Relaxed structures: I-42m Zr3GeO8(101) on P63mc BeO(11-20)

2 cells of Zr3GeO8(101) on 3 of BeO(11-20), with [1-1-1] along [1-101]; the film is strained by +4.3% and +0.7% in the plane and −2.2% along its normal. The learned potential PET-MAD placed the film on the substrate, for up to three pairs of terminations. DFT then relaxed up to 6 Å on each side of the interface, with the rest of the substrate held and the rest of the film rigid, and the same atoms of each slab alone.

The strained slab of I-42m Zr3GeO8(101) alone (8 Ge, 64 O and 24 Zr atoms), relaxed in r2SCAN+rVV10:
96
Lattice="4.3662 4.657 0 -8.7324 4.657 0 0 0 30.24" pbc="T T F"
O -8.088 4.846 6.56
O -1.539 4.846 6.56
Zr -6.063 4.226 7.054
Zr 0.486 4.226 7.054
O -4.488 5.573 7.101
O 2.061 5.574 7.102
O -4.475 2.968 7.264
O 2.075 2.969 7.264
Ge -0.612 0.783 7.645
Ge -2.795 5.44 7.645
O -0.271 2.493 8.217
O -2.455 7.149 8.217
O -6.624 5.042 8.709
O -0.075 5.042 8.709
Zr -3.963 2.364 9.046
Zr -6.147 7.021 9.046
O -2.733 4.391 9.137
O 3.816 4.391 9.138
O -2.161 1.95 9.953
O -4.344 6.607 9.953
Zr -0.837 3.649 10.118
Zr -3.02 8.306 10.118
O -5.119 3.54 10.24
O 1.431 3.54 10.241
O -6.668 5.623 11.015
O -0.119 5.623 11.015
Zr -4.073 5.033 11.206
Zr 2.477 5.033 11.206
O -2.275 4.12 11.696
O -4.458 8.777 11.696
O -0.382 2.25 11.778
O -2.565 6.906 11.778
Ge 1.265 1.831 12.321
Ge -0.918 6.488 12.321
O -4.518 3.346 12.858
O 2.031 3.346 12.858
O -4.746 5.923 12.918
O 1.803 5.923 12.918
Zr -1.995 3.161 13.504
Zr -4.178 7.818 13.504
O -7.301 5.348 13.685
O -0.752 5.348 13.685
O -0.167 2.877 14.372
O -2.35 7.533 14.372
Zr -5.317 4.584 14.525
Zr 1.232 4.584 14.525
O -3.083 4.5 14.665
O 3.466 4.5 14.665
O -2.496 1.894 15.348
O -4.679 6.551 15.348
Zr 0.212 1.261 15.643
Zr -1.971 5.918 15.643
O -6.738 5.013 16.134
O -0.188 5.013 16.134
O -4.883 3.115 16.161
O 1.666 3.115 16.161
Ge -3.247 2.7 16.741
Ge -5.43 7.357 16.741
O -0.525 2.136 17.337
O -2.48 4.215 17.278
O -2.708 6.793 17.337
O -4.663 8.872 17.278
Zr -6.506 4.031 17.924
Zr 0.043 4.031 17.924
O -5.263 6.218 18.105
O 1.286 6.218 18.105
O -4.669 3.767 18.81
O 1.88 3.767 18.81
Zr -1.079 0.786 18.918
Zr -3.262 5.443 18.918
O -7.58 5.397 19.008
O -1.031 5.397 19.008
O -0.368 2.724 19.773
O -2.551 7.381 19.773
Zr -6.483 6.817 20.059
Zr 0.067 6.817 20.059
O -2.844 3.959 20.559
O 3.705 3.959 20.559
O -4.695 5.92 20.603
O 1.854 5.92 20.603
Ge -1.254 3.421 21.124
Ge -3.437 8.078 21.124
O -7.122 5.048 21.47
O -0.573 5.048 21.47
O -4.856 3.033 21.971
O 1.693 3.033 21.971
O -0.949 2.321 22.461
Zr -4.299 5.052 22.469
Zr 2.25 5.052 22.469
O -3.132 6.978 22.461
Zr 1.071 1.381 23.095
Zr -1.112 6.038 23.095
O -2.577 4.746 23.468
O 3.973 4.746 23.468
O -5.79 5.553 23.703
O 0.759 5.553 23.703

The interface (72 Be, 8 Ge, 136 O and 24 Zr atoms), relaxed in r2SCAN+rVV10:
240
Lattice="4.3662 4.657 0 -8.7324 4.657 0 0 0 48" pbc="T T F"
O -3.793 3.904 7.212
O 0.573 3.904 7.212
O -5.976 5.413 7.211
O -1.61 5.413 7.211
O 2.756 5.413 7.211
O -3.793 8.561 7.212
Be -0.107 0.61 7.392
Be -6.658 4.052 7.392
Be -2.291 4.052 7.392
Be 2.075 4.052 7.392
Be -4.474 5.266 7.392
Be -0.107 5.266 7.392
Be -2.18 1.57 8.476
O 0.538 1.551 8.507
Be -4.364 3.09 8.475
O -1.646 3.109 8.507
Be 0.002 3.09 8.475
O 2.72 3.109 8.507
Be -6.546 6.227 8.476
O -3.828 6.208 8.507
Be -2.18 6.227 8.476
O 0.538 6.208 8.507
Be -4.364 7.746 8.475
O -1.646 7.766 8.507
Be -0.004 0.772 9.88
Be -6.554 3.886 9.881
O -3.833 3.877 9.865
Be -2.188 3.886 9.881
O 0.533 3.877 9.865
Be 2.179 3.886 9.881
O -6.017 5.438 9.865
Be -4.371 5.429 9.88
O -1.651 5.438 9.865
Be -0.004 5.429 9.88
O 2.715 5.438 9.865
O -3.833 8.534 9.865
Be -2.183 1.552 11.202
O 0.533 1.552 11.202
Be -4.366 3.105 11.202
O -1.65 3.105 11.202
Be 0 3.105 11.202
O 2.716 3.105 11.202
Be -6.549 6.209 11.202
O -3.833 6.209 11.202
Be -2.183 6.209 11.202
O 0.533 6.209 11.202
Be -4.366 7.762 11.202
O -1.65 7.762 11.202
Be 0 0.776 12.547
Be -6.549 3.881 12.547
O -3.833 3.881 12.547
Be -2.183 3.881 12.547
O 0.533 3.881 12.547
Be 2.183 3.881 12.547
O -6.016 5.433 12.547
Be -4.366 5.433 12.547
O -1.65 5.433 12.547
Be 0 5.433 12.547
O 2.716 5.433 12.547
O -3.833 8.538 12.547
Be -2.183 1.552 13.891
O 0.533 1.552 13.891
Be -4.366 3.105 13.891
O -1.65 3.105 13.891
Be 0 3.105 13.891
O 2.716 3.105 13.891
Be -6.549 6.209 13.891
O -3.833 6.209 13.891
Be -2.183 6.209 13.891
O 0.533 6.209 13.891
Be -4.366 7.762 13.891
O -1.65 7.762 13.891
Be 0 0.776 15.235
Be -6.549 3.881 15.235
O -3.833 3.881 15.235
Be -2.183 3.881 15.235
O 0.533 3.881 15.235
Be 2.183 3.881 15.235
O -6.016 5.433 15.235
Be -4.366 5.433 15.235
O -1.65 5.433 15.235
Be 0 5.433 15.235
O 2.716 5.433 15.235
O -3.833 8.538 15.235
Be -2.183 1.552 16.58
O 0.533 1.552 16.58
Be -4.366 3.105 16.58
O -1.65 3.105 16.58
Be 0 3.105 16.58
O 2.716 3.105 16.58
Be -6.549 6.209 16.58
O -3.833 6.209 16.58
Be -2.183 6.209 16.58
O 0.533 6.209 16.58
Be -4.366 7.762 16.58
O -1.65 7.762 16.58
Be -0.001 0.785 17.936
Be -6.549 3.888 17.921
O -3.834 3.887 17.928
Be -2.179 3.871 17.929
O 0.533 3.885 17.909
Be 2.183 3.88 17.925
O -6.018 5.431 17.93
Be -4.376 5.436 17.926
O -1.646 5.429 17.912
Be 0.01 5.434 17.925
O 2.716 5.433 17.927
O -3.827 8.541 17.92
Be 0.003 3.107 19.248
O 2.725 3.097 19.249
Be -2.185 6.197 19.218
Be -4.379 7.772 19.233
Be -2.174 1.542 19.286
O 0.528 1.556 19.275
Be -4.363 3.111 19.25
O -1.652 3.1 19.271
Be -6.56 6.209 19.294
O -3.835 6.207 19.276
O 0.534 6.231 19.268
O -1.656 7.754 19.273
O 0.562 3.934 20.535
Be -6.582 3.91 20.615
O -6.023 5.396 20.636
O -1.623 5.397 20.58
Be 0.046 5.447 20.639
O 2.706 5.413 20.635
O -3.851 8.563 20.63
Be -0.03 0.832 20.7
Be -2.153 3.835 20.67
O -3.832 3.897 20.654
Be 2.19 3.857 20.653
Be -4.398 5.419 20.658
Be -2.273 6.3 21.613
Be -4.57 7.597 21.647
Be -4.46 2.98 21.761
Be 0.092 3.183 21.822
O 2.704 2.979 21.885
O -1.575 3.068 21.939
O -3.755 6.308 21.924
O -1.655 7.689 21.923
Be -2.193 1.542 21.966
O 0.5 1.651 21.954
Be -6.66 6.155 22.05
O 0.553 6.287 21.962
O 0.388 4.003 23.242
O -6.314 5.177 23.406
O 2.514 5.637 23.476
Zr -0.845 2.662 24.041
Zr -2.644 7.682 23.963
O -1.099 6.551 24.309
Zr 0.696 5.669 24.418
O -4.757 8.048 24.488
O -2.753 3.149 24.61
O -3.595 5.883 24.622
Zr -5.692 6.23 24.943
O 0.47 1.527 25.119
O -0.345 4.081 25.733
O -6.777 3.942 25.787
Zr -3.005 4.516 26.047
Zr 3.824 4.702 26.034
O 1.995 5.6 26.268
O 2.255 2.901 26.529
O -4.26 2.861 26.696
O -4.825 5.414 26.664
Ge 0.555 3.211 27.027
Ge -5.93 3.171 27.156
O -2.32 6.254 27.514
O -0.154 1.693 27.673
O -2.078 3.704 27.743
O -4.293 8.391 27.719
Zr -2.736 1.83 28.194
Zr -4.913 6.535 28.33
O 0.45 4.35 28.409
O -6.204 4.206 28.573
O -6.732 6.772 29.15
O -0.182 6.772 29.15
Zr -8.13 5.065 29.303
Zr -1.581 5.065 29.303
O -3.815 5.149 29.443
O 2.734 5.15 29.443
O -2.22 3.098 30.126
O -4.403 7.755 30.126
Zr -4.927 3.731 30.421
Zr 1.622 3.731 30.421
O 0.168 1.877 30.939
O -6.71 4.636 30.911
O -0.161 4.636 30.911
O -2.015 6.534 30.939
Ge -1.468 2.292 31.519
Ge -3.652 6.949 31.519
O -4.19 2.856 32.115
O 2.36 2.856 32.115
O -4.418 5.434 32.056
O 2.131 5.434 32.056
Zr -6.941 5.618 32.702
Zr -0.392 5.618 32.702
O -1.635 3.431 32.882
O -3.818 8.088 32.882
O -0.037 1.246 33.569
O -2.22 5.903 33.569
Zr -3.619 4.195 33.722
Zr 2.93 4.195 33.722
O -5.853 4.28 33.862
O 0.696 4.28 33.862
O -6.441 6.886 34.545
O 0.109 6.886 34.545
Zr -0.416 2.861 34.84
Zr -2.599 7.518 34.84
O -2.198 3.766 35.331
O -4.382 8.423 35.331
O -1.87 1.008 35.358
O -4.053 5.665 35.358
Ge -5.714 6.024 35.919
Ge 0.835 6.024 35.919
O -6.464 4.517 36.429
O 0.085 4.517 36.429
O 0.292 1.966 36.584
O -1.891 6.623 36.584
Zr -2.573 4.779 37.054
Zr 3.976 4.779 37.054
O -3.666 2.506 37.293
O -5.849 7.163 37.293
O -4.358 4.99 37.948
O 2.192 4.99 37.948
Zr -5.612 3.262 38.188
Zr 0.937 3.262 38.188
O -1.42 3.476 38.306
O -3.603 8.133 38.306
O -0.01 1.247 39.134
O -2.193 5.904 39.134
Zr -2.726 1.94 39.299
Zr -4.909 6.597 39.299
O -4.383 2.795 39.68
O 2.166 2.795 39.68
O -6.135 4.803 39.726
O 0.415 4.803 39.726
Ge -7.865 4.558 39.846
Ge -1.316 4.558 39.846
O -1.925 3.255 40.794
O -4.108 7.912 40.794

The strained slab of I-42m Zr3GeO8(101) alone (8 Ge, 64 O and 24 Zr atoms), relaxed in r2SCAN+rVV10:
96
Lattice="4.3662 4.657 0 -8.7324 4.657 0 0 0 30.72" pbc="T T F"
O -6.317 4.433 6.674
O 0.233 4.431 6.674
Zr -0.579 2.805 7.42
Zr -2.762 7.463 7.42
O -3.839 5.537 7.478
O 2.71 5.537 7.476
O -2.545 3.147 7.896
O -4.728 7.804 7.896
O 0.741 1.463 8.155
Zr -5.755 5.781 8.155
Zr 0.794 5.78 8.154
O -1.441 6.12 8.154
O -6.703 3.927 9.131
O -0.154 3.927 9.131
Zr -2.737 4.721 9.163
Zr 3.812 4.721 9.164
O -4.192 2.659 9.877
O 2.357 2.659 9.877
O -4.594 5.36 9.859
O 1.955 5.36 9.858
Ge -5.793 3.137 10.473
Ge 0.756 3.137 10.472
O -0.127 1.646 10.854
O -2.309 6.303 10.853
O -2.124 3.763 10.966
O -4.307 8.42 10.966
Zr -2.709 1.903 11.525
Zr -4.893 6.56 11.525
O -6.13 4.258 11.804
O 0.42 4.259 11.804
O -6.735 6.785 12.417
O -0.186 6.785 12.417
Zr -8.134 5.078 12.57
Zr -1.585 5.078 12.57
O -3.819 5.162 12.71
O 2.73 5.162 12.71
O -2.223 3.111 13.393
O -4.407 7.768 13.393
Zr -4.931 3.744 13.688
Zr 1.618 3.744 13.688
O 0.164 1.89 14.206
O -6.714 4.649 14.178
O -0.164 4.649 14.178
O -2.019 6.547 14.206
Ge -1.472 2.304 14.786
Ge -3.655 6.962 14.786
O -4.422 5.447 15.323
O 2.127 5.447 15.323
O -4.194 2.869 15.382
O 2.356 2.869 15.382
Zr -6.945 5.631 15.969
Zr -0.396 5.631 15.969
O -1.639 3.444 16.149
O -3.822 8.101 16.149
O -0.041 1.259 16.837
O -2.224 5.916 16.837
Zr -3.623 4.208 16.99
Zr 2.926 4.208 16.99
O -5.857 4.293 17.129
O 0.692 4.293 17.129
O -6.444 6.899 17.812
O 0.105 6.899 17.812
Zr -0.419 2.874 18.108
Zr -2.602 7.531 18.108
O -1.874 1.02 18.625
O -2.202 3.779 18.598
O -4.057 5.677 18.625
O -4.385 8.436 18.598
Ge -5.718 6.037 19.186
Ge 0.832 6.037 19.186
O -6.468 4.53 19.696
O 0.081 4.53 19.696
O 0.288 1.979 19.851
O -1.895 6.636 19.851
Zr -2.577 4.791 20.321
Zr 3.972 4.791 20.321
O -3.67 2.519 20.56
O -5.853 7.176 20.56
O -4.362 5.003 21.215
O 2.188 5.003 21.215
Zr -5.616 3.275 21.455
Zr 0.933 3.275 21.455
O -1.424 3.489 21.573
O -3.607 8.146 21.573
O -0.014 1.26 22.402
O -2.197 5.917 22.402
Zr -2.73 1.952 22.566
Zr -4.913 6.609 22.566
O -4.387 2.808 22.947
O 2.163 2.808 22.947
O -6.138 4.816 22.993
O 0.411 4.816 22.993
Ge -7.869 4.571 23.114
Ge -1.32 4.571 23.114
O -1.929 3.268 24.062
O -4.112 7.925 24.062

The interface (72 Be, 8 Ge, 136 O and 24 Zr atoms), relaxed in r2SCAN+rVV10:
240
Lattice="4.3662 4.657 0 -8.7324 4.657 0 0 0 48" pbc="T T F"
O -3.793 3.904 7.304
O 0.573 3.904 7.304
O -5.976 5.413 7.303
O -1.61 5.413 7.303
O 2.756 5.413 7.303
O -3.793 8.561 7.304
Be -0.107 0.61 7.484
Be -6.658 4.052 7.485
Be -2.291 4.052 7.485
Be 2.075 4.052 7.485
Be -4.474 5.266 7.484
Be -0.107 5.266 7.484
Be -2.18 1.57 8.568
O 0.538 1.551 8.6
Be -4.364 3.09 8.567
O -1.646 3.109 8.599
Be 0.002 3.09 8.567
O 2.72 3.109 8.599
Be -6.546 6.227 8.568
O -3.828 6.208 8.6
Be -2.18 6.227 8.568
O 0.538 6.208 8.6
Be -4.364 7.746 8.567
O -1.646 7.766 8.599
Be -0.004 0.772 9.973
Be -6.554 3.886 9.973
O -3.833 3.877 9.957
Be -2.188 3.886 9.973
O 0.533 3.877 9.957
Be 2.179 3.886 9.973
O -6.017 5.438 9.957
Be -4.371 5.429 9.973
O -1.651 5.438 9.957
Be -0.004 5.429 9.973
O 2.715 5.438 9.957
O -3.833 8.534 9.957
Be -2.183 1.552 11.294
O 0.533 1.552 11.294
Be -4.366 3.105 11.294
O -1.65 3.105 11.294
Be 0 3.105 11.294
O 2.716 3.105 11.294
Be -6.549 6.209 11.294
O -3.833 6.209 11.294
Be -2.183 6.209 11.294
O 0.533 6.209 11.294
Be -4.366 7.762 11.294
O -1.65 7.762 11.294
Be 0 0.776 12.639
Be -6.549 3.881 12.639
O -3.833 3.881 12.639
Be -2.183 3.881 12.639
O 0.533 3.881 12.639
Be 2.183 3.881 12.639
O -6.016 5.433 12.639
Be -4.366 5.433 12.639
O -1.65 5.433 12.639
Be 0 5.433 12.639
O 2.716 5.433 12.639
O -3.833 8.538 12.639
Be -2.183 1.552 13.983
O 0.533 1.552 13.983
Be -4.366 3.105 13.983
O -1.65 3.105 13.983
Be 0 3.105 13.983
O 2.716 3.105 13.983
Be -6.549 6.209 13.983
O -3.833 6.209 13.983
Be -2.183 6.209 13.983
O 0.533 6.209 13.983
Be -4.366 7.762 13.983
O -1.65 7.762 13.983
Be 0 0.776 15.328
Be -6.549 3.881 15.328
O -3.833 3.881 15.328
Be -2.183 3.881 15.328
O 0.533 3.881 15.328
Be 2.183 3.881 15.328
O -6.016 5.433 15.328
Be -4.366 5.433 15.328
O -1.65 5.433 15.328
Be 0 5.433 15.328
O 2.716 5.433 15.328
O -3.833 8.538 15.328
Be -2.183 1.552 16.672
O 0.533 1.552 16.672
Be -4.366 3.105 16.672
O -1.65 3.105 16.672
Be 0 3.105 16.672
O 2.716 3.105 16.672
Be -6.549 6.209 16.672
O -3.833 6.209 16.672
Be -2.183 6.209 16.672
O 0.533 6.209 16.672
Be -4.366 7.762 16.672
O -1.65 7.762 16.672
Be -0.005 0.796 18.017
Be -6.543 3.892 18.002
O -3.824 3.883 18.008
Be -2.171 3.87 18.031
O 0.528 3.874 18.04
Be 2.172 3.883 18.033
O -6.013 5.441 18.024
Be -4.37 5.433 18.013
O -1.652 5.426 18.018
Be 0.001 5.423 18.016
O 2.713 5.434 18.025
O -3.829 8.551 17.976
Be -4.361 3.089 19.309
Be -2.182 6.212 19.342
O 0.519 6.19 19.345
Be -4.372 7.783 19.257
O -1.638 7.766 19.33
Be -2.194 1.53 19.388
O 0.528 1.557 19.351
O -1.654 3.096 19.396
Be 0.003 3.093 19.416
O 2.715 3.113 19.391
Be -6.557 6.222 19.39
O -3.831 6.227 19.352
O -3.808 8.572 20.581
Be 0.003 0.799 20.747
O -3.82 3.915 20.684
Be -6.531 3.954 20.683
Be -4.36 5.423 20.716
O -1.69 5.42 20.737
Be -0.041 5.387 20.739
O 2.689 5.404 20.745
O -5.967 5.466 20.728
O 0.513 3.846 20.826
Be -2.187 3.855 20.761
Be 2.156 3.873 20.817
Be -4.484 7.599 21.515
Be -4.521 2.976 21.711
O 0.419 6.28 21.921
Be -2.219 6.424 21.878
O -1.624 7.828 21.941
Be -2.394 1.444 22.032
O 0.624 1.489 21.986
O -3.757 6.347 22.032
O -1.736 3.016 22.101
O 2.873 3.096 22.128
Be -0.009 2.891 22.18
Be -6.554 6.166 22.2
O 2.056 5.572 23.539
O -5.792 5.644 23.605
O 0.116 3.186 23.797
Zr -4.52 7.301 24.115
Zr -1.968 2.951 24.197
O -2.489 7.191 24.344
O -8.148 4.653 24.828
O -1.463 4.851 24.828
Zr 1.09 4.486 24.919
Zr -5.871 4.196 24.978
O -3.843 3.249 25.175
O 2.724 3.325 25.4
O -4.189 5.998 25.711
O -1.695 1.668 25.785
Ge -2.395 5.815 25.982
Ge -0.048 1.023 26.122
O 0.605 2.57 26.712
O -6.403 5.178 26.703
O 0.396 5.244 26.698
O -1.639 7.236 26.764
Zr -3.524 2.523 27.255
Zr -5.779 7.099 27.312
O -2.291 4.611 27.373
O 4.226 4.581 27.506
O -3.923 6.851 28.206
O -1.744 2.237 28.263
Zr -6.875 3.857 28.322
Zr -0.309 3.898 28.267
O -4.606 3.842 28.435
O 1.931 3.81 28.47
O -6.218 5.88 29.125
O 0.331 5.88 29.125
Zr -3.511 5.247 29.42
Zr 3.038 5.248 29.42
O 0.127 2.444 29.938
O -1.728 4.343 29.911
O -2.056 7.101 29.938
O -3.911 9 29.911
Ge 1.763 2.03 30.518
Ge -0.42 6.687 30.518
O -2.065 1.465 31.114
O -4.02 3.545 31.055
O 2.53 3.545 31.055
O -4.248 6.122 31.114
Zr -1.497 3.36 31.701
Zr -3.68 8.017 31.701
O -6.803 5.547 31.882
O -0.254 5.547 31.882
O 0.332 3.075 32.569
O -1.852 7.732 32.569
Zr -4.819 4.783 32.722
Zr 1.73 4.783 32.722
O -2.585 4.698 32.862
O 3.964 4.698 32.862
O -1.997 2.093 33.545
O -4.18 6.75 33.545
Zr 0.71 1.46 33.84
Zr -1.473 6.117 33.84
O -6.239 5.212 34.331
O 0.31 5.212 34.331
O -4.385 3.314 34.358
O 2.165 3.314 34.358
Ge -2.748 2.899 34.938
Ge -4.932 7.556 34.938
O -0.027 2.335 35.534
O -1.982 4.414 35.475
O -2.21 6.992 35.534
O -4.165 9.071 35.475
Zr -5.946 4.282 36.115
Zr 0.603 4.282 36.115
O -2.562 1.639 36.167
O -4.745 6.296 36.167
Zr -0.57 1.023 37.085
O -4.112 3.924 37.078
O 2.437 3.924 37.078
Zr -2.753 5.68 37.085
O -7.11 5.519 37.277
O -0.561 5.519 37.277
O 0.13 2.935 38.106
O -2.053 7.592 38.106
Zr -4.04 2.334 38.385
Zr -6.223 6.991 38.385
O -2.119 1.567 38.52
O -4.302 6.223 38.52
O -2.238 4.583 39.076
O -4.422 9.241 39.076
Ge -0.675 3.73 39.534
Ge -2.859 8.387 39.534
O -6.165 5.114 39.962
O 0.384 5.114 39.962
O -4.26 3.247 40.122
O 2.289 3.247 40.122
Zr -4.031 5.235 40.161
Zr 2.518 5.235 40.161
O -1.009 2.461 40.719
O -3.193 7.118 40.719

The strained slab of I-42m Zr3GeO8(101) alone (8 Ge, 64 O and 24 Zr atoms), relaxed in r2SCAN+rVV10:
96
Lattice="4.3662 4.657 0 -8.7324 4.657 0 0 0 30.24" pbc="T T F"
O -5.256 5.699 6.542
O 1.293 5.7 6.542
O -0.225 2.881 6.85
O -2.408 7.538 6.851
Zr -2.182 2.733 7.179
Zr -4.365 7.39 7.179
O -8.102 4.803 7.799
O -1.552 4.803 7.798
Zr -5.798 4.307 7.854
Zr 0.751 4.307 7.854
O -3.871 3.372 8.305
O 2.678 3.372 8.305
O -1.794 1.617 8.775
O -3.977 6.274 8.776
Ge -0.11 1.067 9.092
Ge -2.293 5.724 9.092
O 0.557 2.601 9.674
O -6.286 5.225 9.669
O 0.264 5.225 9.67
O -1.626 7.258 9.674
Zr -3.572 2.493 10.254
Zr -5.755 7.149 10.254
O -2.301 4.601 10.462
O 4.248 4.601 10.462
O -1.745 2.223 11.237
O -3.928 6.88 11.237
Zr -6.858 3.887 11.288
Zr -0.309 3.887 11.288
O -4.621 3.828 11.439
O 1.928 3.828 11.439
O -6.222 5.886 12.116
O 0.327 5.886 12.116
Zr -3.515 5.254 12.411
Zr 3.035 5.254 12.411
O 0.123 2.451 12.929
O -1.732 4.349 12.902
O -2.06 7.107 12.929
O -3.915 9.006 12.902
Ge 1.759 2.036 13.509
Ge -0.424 6.693 13.509
O -4.024 3.551 14.046
O 2.526 3.551 14.046
O -2.069 1.472 14.105
O -4.252 6.128 14.105
Zr -1.501 3.366 14.692
Zr -3.684 8.023 14.692
O -6.807 5.553 14.873
O -0.258 5.553 14.873
O 0.328 3.082 15.56
O -1.855 7.738 15.56
Zr -4.823 4.789 15.713
Zr 1.727 4.789 15.713
O -2.589 4.705 15.853
O 3.961 4.705 15.853
O -2.001 2.099 16.536
O -4.184 6.756 16.536
Zr 0.706 1.466 16.831
Zr -1.477 6.123 16.831
O -4.389 3.32 17.349
O 2.161 3.32 17.349
O -6.243 5.218 17.322
O 0.306 5.218 17.322
Ge -2.752 2.905 17.929
Ge -4.936 7.562 17.929
O -0.031 2.341 18.525
O -1.986 4.42 18.466
O -2.214 6.998 18.525
O -4.169 9.077 18.466
Zr -5.95 4.288 19.106
Zr 0.599 4.288 19.106
O -2.566 1.645 19.158
O -4.749 6.302 19.158
Zr -0.574 1.03 20.076
O -4.116 3.93 20.069
O 2.433 3.93 20.069
Zr -2.757 5.686 20.076
O -7.114 5.526 20.268
O -0.565 5.526 20.268
O 0.126 2.941 21.097
O -2.057 7.598 21.097
Zr -4.044 2.341 21.376
Zr -6.227 6.998 21.376
O -2.123 1.573 21.511
O -4.306 6.23 21.511
O -2.242 4.59 22.067
O -4.426 9.247 22.067
Ge -0.679 3.736 22.525
Ge -2.862 8.393 22.525
O -6.169 5.12 22.953
O 0.38 5.12 22.953
O -4.264 3.253 23.113
O 2.285 3.253 23.113
Zr -4.035 5.241 23.152
Zr 2.514 5.241 23.152
O -1.013 2.467 23.71
O -3.196 7.124 23.71
